Relaxed structures from a DFT study of interstitial H in amorphous In-Ga-Zn oxide (In:Ga:Zn = 1:4:1)

They can include metastable forms and reference structures, such as a clean host or a free molecule. Learned potentials proposed many of the starting structures, and made any amorphous part.

A periodic cell (Ga48HIn12O102Zn12, charge -1), relaxed in r2SCAN:
175
Lattice="12.8856 0 0 0 12.8856 0 0 0 12.8856" pbc="T T T"
In 1.775 3.32 0.111
O 9.733 4.394 0.141
In 11.917 8.24 0.092
Ga 1.954 7.789 0.215
O 12.204 3.076 0.298
O 7.391 3.348 0.287
O 4.501 12.133 0.342
Ga 6.244 0.124 0.417
O 3.913 4.026 0.403
Ga 9.074 2.551 0.591
O 5.838 8.357 0.598
O 8.41 0.754 0.735
O 3.631 6.664 0.939
Ga 1.837 10.765 0.917
O 2.887 9.22 0.958
Ga 11.512 11.679 1.005
O 5.385 1.633 1.091
O 12.361 0.401 1.332
Ga 10.323 5.969 1.34
O 8.207 8.964 1.322
O 12.85 10.371 1.255
O 0.65 7.5 1.478
Ga 7.345 7.256 1.558
Zn 6.458 10.007 1.564
O 6.875 11.803 1.702
O 1.52 4.555 1.814
Ga 4.387 8.137 1.779
O 9.909 11.26 1.776
O 10.902 7.984 1.941
In 3.804 0.567 1.998
Zn 3.483 5.08 2.013
O 2.165 1.934 2.107
Ga 11.663 3.229 2.107
O 2.119 12.159 2.065
Ga 8.561 12.45 2.129
O 10.038 2.41 2.179
O 11.547 5.041 2.387
O 8.743 6.129 2.353
Ga 0.804 0.634 2.579
O 5.915 6.835 2.703
Zn 9.703 9.452 2.675
Zn 0.371 5.973 2.766
O 4.989 9.533 2.767
In 12.661 9.062 2.96
O 12.835 2.385 3.316
Ga 1.593 3.38 3.309
O 3.458 4.034 3.684
O 8.412 0.265 3.803
O 6.265 3.717 3.792
O 2.969 6.994 3.894
O 11.197 10.141 3.947
O 4.481 1.158 3.98
Zn 9.707 1.744 3.97
Ga 9.173 6.708 4.046
O 8.706 8.438 4.027
O 1.468 9.836 4.087
O 0.192 7.435 4.228
O 0.745 0.099 4.384
Ga 4.791 2.902 4.383
O 1.117 4.823 4.451
Ga 6.04 6.706 4.502
In 4.747 9.983 4.687
O 3.538 11.696 4.785
O 9.251 3.428 4.891
Ga 2.969 5.445 4.922
Ga 1.969 8.21 4.868
Ga 1.721 11.507 4.945
Ga 7.55 3.943 4.975
O 10.564 6.099 5.033
O 10.926 0.823 5.092
O 7.71 5.925 5.099
O 6.098 11.438 5.15
Ga 7.699 12.325 5.297
Ga 12.648 1.505 5.404
O 6.175 8.361 5.41
Ga 4.871 0.017 5.452
O 4.797 5.833 5.605
Ga 12.013 7.183 5.694
Zn 7.997 9.14 5.677
Ga 10.739 10.431 5.661
O 8.849 10.874 5.696
O 11.882 3.34 5.832
O 1.466 2.508 5.852
O 3.558 8.856 5.933
O 6.618 0.823 6.042
Ga 10.42 4.407 5.966
O 4.301 3.184 6.213
Ga 0.587 4.249 6.267
O 11.229 8.697 6.416
O 1.206 7.993 6.628
O 6.982 3.8 6.727
O 2.342 5.138 6.695
O 12.475 5.84 6.838
O 1.437 11.226 6.755
In 10.265 0.371 7.008
O 3.724 0.584 6.976
Ga 2.862 2.264 6.994
Ga 5.326 4.616 7.016
Ga 8.134 6.171 7.047
O 8.653 7.933 7.13
O 11.279 11.404 7.078
In 5.158 7.905 7.203
O 12.523 0.923 7.274
Zn 6.978 2.035 7.508
O 9.497 5.043 7.47
In 2.368 9.585 7.566
O 6.394 6.245 7.673
Ga 1.908 6.62 7.664
H 4.785 1.304 7.966
Ga 10.331 8.279 7.952
O 4.107 10.842 7.971
Zn 0.063 11.903 8.014
O 10.321 2.265 8.246
O 0.168 3.865 8.237
O 3.459 7.452 8.29
Ga 12.134 2.316 8.433
O 6.318 9.169 8.525
Ga 3.27 12.401 8.456
O 5.295 1.858 8.597
Ga 12.153 5.471 8.716
Ga 8.333 12.698 8.682
O 4.979 4.524 8.819
O 2.644 2.404 8.91
O 11.036 6.96 8.999
O 6.573 12.152 8.966
O 9.58 9.531 9.064
O 0.943 6.284 9.199
Ga 5.496 10.701 9.19
O 1.629 12.638 9.177
O 7.76 1.58 9.302
Ga 7.92 8.774 9.389
O 2.223 9.461 9.61
O 8.049 6.983 9.702
O 12.534 10.742 9.714
Ga 4.148 3.201 9.783
Zn 9.602 5.87 9.784
In 6.353 5.739 9.876
In 9.364 2.853 9.955
Ga 5.957 0.834 10.136
Ga 1.532 1.349 10.094
O 12.57 1.614 10.094
O 9.326 12.219 10.148
O 4.188 12.747 10.126
O 11.055 4.521 10.204
Zn 3.419 8.097 10.179
O 8.189 4.519 10.473
In 10.654 10.717 10.516
Ga 1.712 5.508 10.634
O 3.241 4.518 10.826
O 5.005 7.137 10.808
Ga 1.024 10.178 10.757
O 4.752 10.179 10.837
O 5.17 2.365 11.095
O 7.582 9.336 11.158
O 6.827 0.088 11.593
O 2.555 6.884 11.58
Zn 5.79 8.734 11.63
Ga 3.836 11.64 11.597
O 0.609 4.654 11.742
Zn 8.823 0.198 11.755
O 9.921 1.935 11.785
O 1.586 1.557 11.922
O 5.947 5.013 11.942
O 0.699 8.777 11.927
Ga 11.615 4.581 12.034
O 10.344 9.219 12.002
O 2.036 11.246 11.977
In 12.079 1.208 12.127
Ga 4.204 5.763 12.091
O 11.254 12.12 12.115
Ga 7.953 4.912 12.319
Ga 8.682 8.594 12.418
O 11.233 6.323 12.608
Ga 5.531 3.12 12.783
O 8.116 6.759 12.751

A periodic cell (Ga48HIn12O102Zn12, charge -1), relaxed in HSE06:
175
Lattice="12.8856 0 0 0 12.8856 0 0 0 12.8856" pbc="T T T"
In 1.778 3.316 0.112
O 9.713 4.388 0.141
In 11.912 8.221 0.11
Ga 1.947 7.798 0.216
O 12.19 3.075 0.277
O 7.379 3.349 0.279
O 4.495 12.14 0.345
Ga 6.236 0.121 0.421
O 3.907 4.025 0.379
Ga 9.06 2.549 0.592
O 5.847 8.369 0.597
O 8.399 0.76 0.738
O 3.648 6.663 0.931
Ga 1.844 10.772 0.922
O 2.886 9.219 0.961
Ga 11.528 11.687 1.011
O 5.372 1.631 1.079
O 12.375 0.409 1.329
Ga 10.303 5.897 1.324
O 8.213 8.96 1.322
O 12.869 10.39 1.278
O 0.657 7.498 1.48
Ga 7.355 7.259 1.559
Zn 6.466 10.002 1.592
O 6.887 11.8 1.687
O 1.52 4.549 1.801
Ga 4.391 8.146 1.755
O 9.923 11.281 1.781
In 3.8 0.581 1.993
Zn 3.483 5.071 1.995
O 10.937 8.031 1.958
O 2.168 1.936 2.109
Ga 11.666 3.211 2.092
O 2.131 12.172 2.063
Ga 8.564 12.456 2.123
O 10.038 2.405 2.171
O 11.546 5.021 2.379
O 8.764 6.145 2.353
Ga 0.809 0.638 2.586
O 5.937 6.837 2.703
Zn 9.72 9.463 2.678
Zn 0.361 5.978 2.765
O 4.99 9.511 2.779
In 12.658 9.075 2.97
O 12.841 2.388 3.301
Ga 1.588 3.387 3.295
O 3.453 4.034 3.676
O 8.421 0.253 3.801
O 6.267 3.687 3.789
O 2.96 7 3.921
O 4.478 1.157 3.975
Zn 9.702 1.747 3.973
Ga 9.178 6.719 4.045
O 8.713 8.444 4.027
O 11.206 10.155 3.965
O 1.463 9.841 4.1
O 0.187 7.448 4.235
O 0.742 0.107 4.391
Ga 4.78 2.904 4.379
O 1.119 4.814 4.445
Ga 6.037 6.716 4.5
In 4.731 9.988 4.683
O 3.528 11.694 4.806
O 9.242 3.44 4.879
Ga 2.966 5.441 4.918
Ga 1.962 8.217 4.878
Ga 7.543 3.954 4.967
O 10.563 6.104 5.031
Ga 1.712 11.511 4.957
O 10.918 0.845 5.117
O 7.709 5.932 5.089
O 6.087 11.438 5.107
Ga 7.689 12.312 5.281
Ga 4.868 0.016 5.444
Ga 12.643 1.507 5.427
O 6.165 8.362 5.413
O 4.804 5.814 5.581
Ga 12.007 7.185 5.692
Zn 7.994 9.139 5.673
Ga 10.734 10.434 5.67
O 8.841 10.878 5.707
O 11.877 3.354 5.828
O 1.452 2.507 5.881
O 3.567 8.871 5.945
Ga 10.41 4.41 5.951
O 6.616 0.789 6.052
O 4.291 3.186 6.206
Ga 0.583 4.253 6.263
O 11.222 8.694 6.42
O 1.222 8.008 6.638
O 6.973 3.789 6.71
O 2.336 5.148 6.684
O 12.493 5.854 6.836
O 1.429 11.22 6.762
In 10.268 0.372 7.023
O 3.728 0.589 6.982
Ga 2.863 2.264 7
Ga 5.328 4.616 7.001
Ga 8.123 6.182 7.037
O 8.652 7.936 7.129
O 11.276 11.41 7.078
In 5.162 7.918 7.205
O 12.503 0.931 7.293
O 9.482 5.051 7.448
Zn 6.973 2.026 7.502
In 2.373 9.596 7.568
O 6.383 6.25 7.653
Ga 1.911 6.626 7.658
H 4.786 1.303 7.963
Ga 10.329 8.274 7.952
O 4.098 10.848 7.995
Zn 0.061 11.902 8.023
O 0.152 3.869 8.229
O 10.316 2.266 8.28
O 3.47 7.445 8.279
Ga 12.124 2.325 8.451
O 6.319 9.169 8.53
Ga 3.279 12.415 8.467
O 5.296 1.85 8.594
Ga 12.166 5.477 8.71
Ga 8.339 12.69 8.7
O 5.009 4.512 8.807
O 2.652 2.413 8.916
O 11.033 6.946 8.983
O 6.579 12.145 8.976
O 9.587 9.507 9.083
O 0.957 6.274 9.196
Ga 5.499 10.701 9.195
O 1.638 12.658 9.176
O 7.757 1.57 9.308
Ga 7.923 8.758 9.387
O 2.204 9.444 9.602
Zn 9.597 5.845 9.744
O 8.037 6.962 9.673
O 12.531 10.748 9.741
Ga 4.157 3.211 9.777
In 6.345 5.74 9.867
In 9.348 2.84 9.97
Ga 5.956 0.832 10.134
Ga 1.537 1.36 10.098
O 12.579 1.63 10.109
O 4.192 12.745 10.135
O 11.066 4.526 10.208
Zn 3.412 8.083 10.165
O 9.314 12.183 10.169
O 8.193 4.512 10.47
In 10.656 10.705 10.533
Ga 1.722 5.516 10.639
O 3.264 4.551 10.798
O 5.005 7.134 10.804
Ga 1.023 10.163 10.764
O 4.758 10.182 10.839
O 5.167 2.368 11.085
O 7.591 9.304 11.156
O 6.814 0.097 11.599
O 2.552 6.894 11.587
Zn 5.793 8.73 11.626
Ga 3.842 11.636 11.601
O 0.631 4.648 11.742
Zn 8.804 0.2 11.755
O 9.908 1.931 11.787
O 1.593 1.572 11.921
O 5.949 5.015 11.924
O 0.681 8.779 11.945
Ga 11.639 4.581 12.018
O 10.35 9.201 12.006
O 2.047 11.227 11.978
In 12.073 1.206 12.125
Ga 4.21 5.768 12.08
O 11.273 12.121 12.122
Ga 7.938 4.909 12.308
Ga 8.688 8.586 12.425
O 11.242 6.303 12.634
Ga 5.525 3.115 12.771
O 8.117 6.751 12.757

A periodic cell (Ga48In12O102Zn12), relaxed in r2SCAN:
174
Lattice="12.8856 0 0 0 12.8856 0 0 0 12.8856" pbc="T T T"
In 1.781 3.444 0.138
O 9.73 4.432 0.156
In 11.863 8.283 0.154
Ga 6.356 0.074 0.282
O 12.239 3.13 0.313
O 7.404 3.38 0.257
Ga 1.899 7.849 0.262
O 3.917 4.096 0.419
O 4.627 11.996 0.428
Ga 9.097 2.603 0.532
O 8.387 0.756 0.574
O 5.828 8.361 0.606
O 5.397 1.594 0.798
O 3.604 6.69 0.961
O 2.881 9.246 0.981
Ga 1.803 10.75 1.026
Ga 11.595 11.741 1.053
O 12.446 0.46 1.331
O 8.198 9.006 1.343
O 12.838 10.386 1.324
Ga 10.294 5.98 1.369
O 0.604 7.531 1.512
Ga 7.342 7.295 1.57
Zn 6.417 10.037 1.601
O 6.986 11.797 1.578
O 9.964 11.329 1.749
Ga 4.382 8.139 1.792
In 3.859 0.6 1.874
O 1.528 4.609 1.861
O 10.88 8.055 2.014
O 2.163 12.217 2.035
O 2.225 1.993 2.14
O 10.06 2.344 2.114
Ga 11.665 3.238 2.107
Zn 3.491 5.128 2.059
Ga 8.606 12.506 2.061
O 11.52 5.046 2.411
O 8.739 6.175 2.385
Ga 0.889 0.693 2.575
O 5.921 6.818 2.708
Zn 9.664 9.518 2.707
Zn 0.344 6.002 2.809
O 4.984 9.512 2.779
In 12.581 9.096 3.039
O 12.85 2.424 3.33
Ga 1.62 3.425 3.354
O 8.454 0.3 3.732
O 3.484 4.084 3.719
O 4.582 1.196 3.803
O 6.311 3.763 3.844
O 2.994 7.033 3.941
Zn 9.73 1.777 3.958
O 1.477 9.839 3.998
O 11.14 10.228 4.035
Ga 9.176 6.759 4.076
O 8.669 8.484 4.054
O 0.172 7.471 4.269
O 0.763 0.135 4.355
Ga 4.821 2.922 4.353
O 1.12 4.89 4.46
Ga 6.087 6.665 4.5
In 4.741 9.911 4.709
O 3.534 11.623 4.678
O 9.311 3.468 4.848
O 6.107 11.421 4.787
Ga 1.943 8.245 4.876
Ga 1.719 11.512 4.876
Ga 2.975 5.484 4.964
O 10.947 0.868 5.114
Ga 7.59 3.876 5.069
O 7.739 5.898 5.14
O 10.582 6.201 5.07
Ga 7.669 12.281 5.143
Ga 4.86 12.878 5.227
Ga 12.714 1.589 5.331
O 6.161 8.328 5.432
O 4.827 5.848 5.657
Zn 7.962 9.183 5.698
O 1.503 2.6 5.771
O 11.905 3.37 5.833
Ga 12.057 7.278 5.79
Ga 10.699 10.509 5.761
O 8.812 10.949 5.777
Ga 10.472 4.481 5.918
O 6.595 0.696 5.951
O 3.518 8.861 5.99
O 4.351 3.192 6.19
Ga 0.598 4.292 6.277
O 3.56 0.587 6.54
O 11.224 8.787 6.499
O 1.157 8.027 6.639
O 1.214 11.082 6.59
O 2.324 5.173 6.722
O 6.976 3.538 6.773
Ga 2.906 2.267 6.905
O 12.444 5.847 6.869
Ga 5.433 4.546 7.01
In 10.553 0.543 7.096
Ga 8.204 6.201 7.061
In 5.072 7.706 7.145
O 8.634 7.978 7.134
O 12.693 0.976 7.234
O 11.156 11.502 7.243
O 9.51 4.997 7.441
Zn 6.65 1.72 7.565
In 2.353 9.708 7.568
O 6.47 6.128 7.671
Ga 1.834 6.656 7.689
O 4.152 10.937 7.905
Ga 10.285 8.292 7.993
Zn 0.207 11.97 8.016
Ga 3.639 12.686 8.205
O 0.207 3.888 8.275
O 3.423 7.351 8.326
O 10.534 2.13 8.406
Ga 12.4 2.259 8.568
O 5.245 0.721 8.662
Ga 12.098 5.453 8.739
O 6.057 8.797 8.668
O 5.076 4.432 8.812
O 2.777 2.361 8.859
O 7.103 11.131 8.926
O 1.926 12.617 8.897
O 10.991 6.957 9.004
O 7.857 1.452 9.094
O 9.576 9.538 9.112
Ga 5.426 10.48 9.117
O 0.843 6.358 9.218
Ga 7.822 8.956 9.39
O 2.217 9.452 9.592
O 12.603 10.854 9.726
Ga 7.729 12.598 9.737
Ga 3.901 3.497 9.789
O 8.052 7.106 9.751
In 9.303 2.824 9.902
In 6.378 5.82 9.866
Zn 9.579 5.957 9.894
O 12.87 1.348 10.085
Zn 3.453 8.113 10.14
Ga 1.899 1.047 10.215
O 11.038 4.537 10.217
O 9.41 12.281 10.299
Ga 5.264 0.973 10.462
O 8.192 4.539 10.462
In 10.703 10.691 10.461
O 3.639 0.166 10.74
Ga 1.593 5.741 10.721
O 4.999 7.159 10.85
Ga 1.027 10.14 10.771
O 4.681 10.236 10.829
O 3.136 4.738 10.856
O 5.04 2.667 11.017
O 7.542 9.415 11.213
O 6.617 0.048 11.3
O 2.548 7.043 11.617
Zn 5.766 8.784 11.647
O 10.041 2.053 11.761
O 0.569 4.786 11.814
Ga 3.748 11.535 11.776
O 0.615 8.773 11.932
Zn 9.53 0.155 12.016
O 1.648 1.653 12.002
O 5.955 5.083 11.974
O 10.331 9.297 12.03
In 12.346 1.274 12.139
Ga 11.576 4.623 12.056
Ga 4.21 5.88 12.132
O 1.94 11.205 12.066
O 11.341 12.196 12.147
Ga 7.951 4.968 12.313
Ga 8.664 8.65 12.426
O 11.174 6.375 12.636
Ga 5.538 3.251 12.772
O 8.136 6.798 12.772
